Relaxed structures: Pnma Co2Si(101) on Pm-3m Ca3PN(110)

3 cells of Co2Si(101) on 3 of Ca3PN(110), with [10-1] along [1-11]; the film is strained by +4.8% and −4.0% in the plane and +0.2% along its normal. The learned potential PET-MAD placed the film on the substrate, for up to three pairs of terminations. DFT then relaxed up to 6 Å on each side of the interface, with the rest of the substrate held and the rest of the film rigid, and the same atoms of each slab alone.

The strained slab of Pnma Co2Si(101) alone (72 Co and 36 Si atoms), relaxed in r2SCAN+rVV10:
108
Lattice="4.6974 6.6432 0 -9.3948 6.6432 0 0 0 24" pbc="T T F"
Si -0.367 2.315 6.834
Si -3.499 4.529 6.834
Si -6.63 6.744 6.834
Co 0.515 6.884 6.77
Co -2.616 9.098 6.77
Co -5.748 11.313 6.77
Co -1.222 4.427 7.11
Co 1.382 4.789 7.149
Co -4.353 6.642 7.11
Co -1.75 7.003 7.149
Co -7.485 8.856 7.11
Co -4.881 9.217 7.149
Co -2.677 2.37 7.252
Co -5.808 4.585 7.252
Si 2.764 6.742 7.3
Co -8.94 6.799 7.252
Si -0.368 8.957 7.3
Si -3.5 11.17 7.301
Si -0.239 5.817 8.554
Si -3.371 8.032 8.555
Si -6.502 10.246 8.555
Co 0.4 3.4 8.808
Co -2.732 5.614 8.808
Co -5.863 7.829 8.809
Co 1.085 7.689 9.009
Co -2.047 9.904 9.009
Co -5.179 12.118 9.009
Co -1.082 1.304 9.052
Si -1.917 3.445 9.15
Co -4.213 3.519 9.052
Co -7.345 5.733 9.052
Si -5.048 5.659 9.15
Si -8.18 7.874 9.149
Co 1.734 5.287 9.597
Co -1.397 7.501 9.597
Co -4.529 9.716 9.596
Co -0.849 4.955 10.506
Co -3.981 7.17 10.506
Co -7.112 9.384 10.506
Si 2.815 6.815 10.831
Si -0.316 9.029 10.831
Si -3.448 11.243 10.831
Co -2.73 2.293 10.958
Co -0.188 2.568 10.992
Co -5.862 4.508 10.958
Co -3.32 4.783 10.992
Co -8.993 6.722 10.958
Co -6.451 6.997 10.992
Co 0.514 6.882 11.25
Co -2.618 9.097 11.25
Co -5.75 11.311 11.25
Si 1.107 4.4 11.583
Si -2.025 6.614 11.583
Si -5.157 8.829 11.583
Si -1.723 3.72 12.395
Si -4.855 5.935 12.395
Si -7.987 8.149 12.395
Co -1.141 1.217 12.742
Co -4.272 3.431 12.742
Co -7.404 5.646 12.742
Co -0.445 5.528 12.981
Co -3.577 7.743 12.981
Co -6.708 9.957 12.981
Co 2.103 5.81 13.06
Co -1.028 8.024 13.06
Co -4.16 10.238 13.06
Si 1.261 7.938 13.152
Si -1.87 10.152 13.152
Si -5.002 12.367 13.152
Co 0.21 3.135 13.482
Co -2.921 5.349 13.482
Co -6.053 7.564 13.482
Co -2.354 2.822 14.39
Co -5.486 5.036 14.39
Co -8.618 7.25 14.39
Si 1.281 4.643 14.836
Si -1.851 6.858 14.836
Si -4.982 9.072 14.836
Co 0.452 6.795 14.936
Co -2.679 9.009 14.936
Co -5.811 11.223 14.936
Co 3.006 7.08 14.988
Co -0.126 9.294 14.988
Co -3.257 11.508 14.988
Co -1.02 4.711 15.166
Co -4.152 6.926 15.166
Co -7.284 9.14 15.166
Si -0.378 2.294 15.444
Si -3.51 4.508 15.444
Si -6.641 6.723 15.444
Si 1.327 8.025 16.637
Si -1.804 10.239 16.637
Si -4.936 12.454 16.637
Co 2.055 5.737 16.727
Co -1.076 7.952 16.727
Co -4.208 10.166 16.727
Co -1.998 3.324 16.838
Co -5.129 5.538 16.838
Co -8.261 7.753 16.838
Co 0.593 3.668 16.908
Co -2.538 5.883 16.908
Co -5.67 8.097 16.908
Si -0.265 5.776 17.081
Si -3.397 7.991 17.081
Si -6.529 10.205 17.081
Co -1.154 1.194 17.205
Co -4.285 3.408 17.205
Co -7.417 5.623 17.205
